Relaxed structures: KPtO6I

Biaxial strain was applied to KPtO6I in the (11-20) plane. Positive strain is tensile. Indices refer to the conventional cell of the ordered crystal (P312). The atoms and the rest of the lattice relaxed, so that the only stress is the imposed one.

KPtO6I (P312), relaxed in r2SCAN (our DFT code):
{"group": "P312", "cell": {"a": 5.184, "c": 6.018}, "sites": [["I", "1f", "2/3", "1/3", 0.5], ["K", "1a", 0, 0, 0], ["O", "6l", 0.3754, 0.0146, 0.6773], ["Pt", "1d", "1/3", "2/3", 0.5]]}

KPtO6I (P312), relaxed in SCAN+rVV10 (VASP):
{"group": "P312", "cell": {"a": 5.174, "c": 5.908}, "sites": [["I", "1f", "2/3", "1/3", 0.5], ["K", "1a", 0, 0, 0], ["O", "6l", 0.374, 0.0126, 0.6808], ["Pt", "1d", "1/3", "2/3", 0.5]]}

KPtO6I (P312), relaxed in LDA (SIESTA):
{"group": "P312", "cell": {"a": 5.233, "c": 5.687}, "sites": [["I", "1f", "2/3", "1/3", 0.5], ["K", "1a", 0, 0, 0], ["O", "6l", 0.0041, 0.3677, 0.6899], ["Pt", "1d", "1/3", "2/3", 0.5]]}

KPtO6I (P312), -0.75% biaxial strain in the (11-20) plane, relaxed in r2SCAN (our DFT code):
{"group": "C2", "cell": {"a": 5.209, "b": 8.911, "c": 5.973, "beta": 90.23}, "sites": [["I", "2b", 0, 0.3329, 0.5], ["K", "2a", 0, 0.9998, 0], ["O", "4c", 0.1333, 0.493, 0.6783], ["O", "4c", 0.1751, 0.187, 0.6781], ["O", "4c", 0.1979, 0.82, 0.6794], ["Pt", "2b", 0, 0.6675, 0.5]]}

KPtO6I (P312), -0.75% biaxial strain in the (11-20) plane, relaxed in PBEsol (our DFT code):
{"group": "C2", "cell": {"a": 5.218, "b": 8.927, "c": 5.957, "beta": 90.21}, "sites": [["I", "2b", 0, 0.3328, 0.5], ["K", "2a", 0, 0.9998, 0], ["O", "4c", 0.1333, 0.4951, 0.6797], ["O", "4c", 0.1782, 0.1859, 0.6794], ["O", "4c", 0.1944, 0.819, 0.6806], ["Pt", "2b", 0, 0.6675, 0.5]]}

KPtO6I (P312), -0.75% biaxial strain in the (11-20) plane, relaxed in SCAN+rVV10 (VASP):
{"group": "C2", "cell": {"a": 5.199, "b": 8.893, "c": 5.865, "beta": 90.26}, "sites": [["I", "2b", 0, 0.3328, 0.5], ["K", "2a", 0, 0.9998, 0], ["O", "4c", 0.1335, 0.4939, 0.6819], ["O", "4c", 0.1766, 0.1864, 0.6817], ["O", "4c", 0.1964, 0.8197, 0.6829], ["Pt", "2b", 0, 0.6675, 0.5]]}

KPtO6I (P312), -0.75% biaxial strain in the (11-20) plane, relaxed in LDA (SIESTA):
{"group": "C2", "cell": {"a": 5.263, "b": 8.996, "c": 5.649, "beta": 90.3}, "sites": [["I", "2b", 0, 0.3327, 0.5], ["K", "2a", 0, 0.9996, 0], ["O", "4c", 0.1355, 0.5021, 0.691], ["O", "4c", 0.1831, 0.8166, 0.6919], ["O", "4c", 0.1887, 0.1814, 0.691], ["Pt", "2b", 0, 0.6675, 0.5]]}

KPtO6I (P312), +0.75% biaxial strain in the (11-20) plane, relaxed in r2SCAN (our DFT code):
{"group": "C2", "cell": {"a": 5.159, "b": 9.046, "c": 6.064, "beta": 90.21}, "sites": [["I", "2b", 0, 0.6662, 0.5], ["K", "2a", 0, 0.9998, 0], ["O", "4c", 0.1307, 0.5075, 0.3238], ["O", "4c", 0.1712, 0.8117, 0.3235], ["O", "4c", 0.1921, 0.1807, 0.3248], ["Pt", "2b", 0, 0.3341, 0.5]]}

KPtO6I (P312), +0.75% biaxial strain in the (11-20) plane, relaxed in PBEsol (our DFT code):
{"group": "C2", "cell": {"a": 5.168, "b": 9.062, "c": 6.047, "beta": 90.2}, "sites": [["I", "2b", 0, 0.6662, 0.5], ["K", "2a", 0, 0.9998, 0], ["O", "4c", 0.1309, 0.5053, 0.3226], ["O", "4c", 0.1743, 0.8128, 0.3223], ["O", "4c", 0.189, 0.1818, 0.3235], ["Pt", "2b", 0, 0.3341, 0.5]]}

KPtO6I (P312), +0.75% biaxial strain in the (11-20) plane, relaxed in SCAN+rVV10 (VASP):
{"group": "C2", "cell": {"a": 5.147, "b": 9.028, "c": 5.953, "beta": 90.2}, "sites": [["I", "2b", 0, 0.6662, 0.5], ["K", "2a", 0, 0.9998, 0], ["O", "4c", 0.131, 0.5066, 0.3203], ["O", "4c", 0.1723, 0.8124, 0.3201], ["O", "4c", 0.1904, 0.181, 0.3214], ["Pt", "2b", 0, 0.3341, 0.5]]}

KPtO6I (P312), +0.75% biaxial strain in the (11-20) plane, relaxed in LDA (SIESTA):
{"group": "C2", "cell": {"a": 5.203, "b": 9.132, "c": 5.734, "beta": 90.27}, "sites": [["I", "2b", 0, 0.6661, 0.5], ["K", "2a", 0, 0.9997, 0], ["O", "4c", 0.1332, 0.498, 0.3114], ["O", "4c", 0.1766, 0.1843, 0.3123], ["O", "4c", 0.1832, 0.8178, 0.3114], ["Pt", "2b", 0, 0.3342, 0.5]]}

KPtO6I (P312), +1.5% biaxial strain in the (11-20) plane, relaxed in r2SCAN (our DFT code):
{"group": "C2", "cell": {"a": 5.135, "b": 9.114, "c": 6.109, "beta": 90.44}, "sites": [["I", "2b", 0, 0.6658, 0.5], ["K", "2a", 0, 0.9996, 0], ["O", "4c", 0.1293, 0.5078, 0.3249], ["O", "4c", 0.1692, 0.811, 0.3244], ["O", "4c", 0.1894, 0.1812, 0.3268], ["Pt", "2b", 0, 0.3349, 0.5]]}

KPtO6I (P312), +1.5% biaxial strain in the (11-20) plane, relaxed in PBEsol (our DFT code):
{"group": "C2", "cell": {"a": 5.145, "b": 9.129, "c": 6.092, "beta": 90.38}, "sites": [["I", "2b", 0, 0.6657, 0.5], ["K", "2a", 0, 0.9995, 0], ["O", "4c", 0.1298, 0.5055, 0.3238], ["O", "4c", 0.1725, 0.8122, 0.3232], ["O", "4c", 0.1865, 0.1823, 0.3254], ["Pt", "2b", 0, 0.3348, 0.5]]}

KPtO6I (P312), +1.5% biaxial strain in the (11-20) plane, relaxed in SCAN+rVV10 (VASP):
{"group": "C2", "cell": {"a": 5.122, "b": 9.095, "c": 5.998, "beta": 90.42}, "sites": [["I", "2b", 0, 0.6658, 0.5], ["K", "2a", 0, 0.9996, 0], ["O", "4c", 0.1297, 0.5068, 0.3214], ["O", "4c", 0.1703, 0.8117, 0.3208], ["O", "4c", 0.1877, 0.1814, 0.3234], ["Pt", "2b", 0, 0.3349, 0.5]]}

KPtO6I (P312), +1.5% biaxial strain in the (11-20) plane, relaxed in LDA (SIESTA):
{"group": "C2", "cell": {"a": 5.172, "b": 9.2, "c": 5.777, "beta": 90.59}, "sites": [["I", "2b", 0, 0.6655, 0.5], ["K", "2a", 0, 0.9996, 0], ["O", "4c", 0.1318, 0.498, 0.3125], ["O", "4c", 0.1734, 0.1848, 0.3142], ["O", "4c", 0.1803, 0.8172, 0.3125], ["Pt", "2b", 0, 0.3349, 0.5]]}

KPtO6I (P312), +1.5% biaxial strain in the (11-20) plane, other dimensions held, relaxed in r2SCAN (our DFT code):
{"group": "C2", "cell": {"a": 5.184, "b": 9.114, "c": 6.109, "beta": 90.0}, "sites": [["I", "2b", 0, 0.3339, 0.5], ["K", "2a", 0, 0.0003, 0], ["O", "4c", 0.1303, 0.4924, 0.6745], ["O", "4c", 0.1722, 0.189, 0.6749], ["O", "4c", 0.193, 0.8187, 0.6734], ["Pt", "2b", 0, 0.6657, 0.5]]}

KPtO6I (P312), +1.5% biaxial strain in the (11-20) plane, other dimensions held, relaxed in PBEsol (our DFT code):
{"group": "C2", "cell": {"a": 5.193, "b": 9.129, "c": 6.092, "beta": 90.0}, "sites": [["I", "2b", 0, 0.3339, 0.5], ["K", "2a", 0, 0.0003, 0], ["O", "4c", 0.1306, 0.4947, 0.6756], ["O", "4c", 0.1754, 0.1878, 0.6761], ["O", "4c", 0.1897, 0.8176, 0.6747], ["Pt", "2b", 0, 0.6657, 0.5]]}

KPtO6I (P312), +1.5% biaxial strain in the (11-20) plane, other dimensions held, relaxed in SCAN+rVV10 (VASP):
{"group": "C2", "cell": {"a": 5.173, "b": 9.095, "c": 5.998, "beta": 90.0}, "sites": [["I", "2b", 0, 0.3338, 0.5], ["K", "2a", 0, 0.0003, 0], ["O", "4c", 0.1306, 0.4934, 0.6779], ["O", "4c", 0.1734, 0.1882, 0.6783], ["O", "4c", 0.1912, 0.8185, 0.6768], ["Pt", "2b", 0, 0.6657, 0.5]]}

KPtO6I (P312), +1.5% biaxial strain in the (11-20) plane, other dimensions held, relaxed in LDA (SIESTA):
{"group": "C2", "cell": {"a": 5.233, "b": 9.2, "c": 5.777, "beta": 90.0}, "sites": [["I", "2b", 0, 0.334, 0.5], ["K", "2a", 0, 0.0003, 0], ["O", "4c", 0.1337, 0.5024, 0.6863], ["O", "4c", 0.1772, 0.8152, 0.6857], ["O", "4c", 0.1847, 0.1824, 0.6866], ["Pt", "2b", 0, 0.6658, 0.5]]}
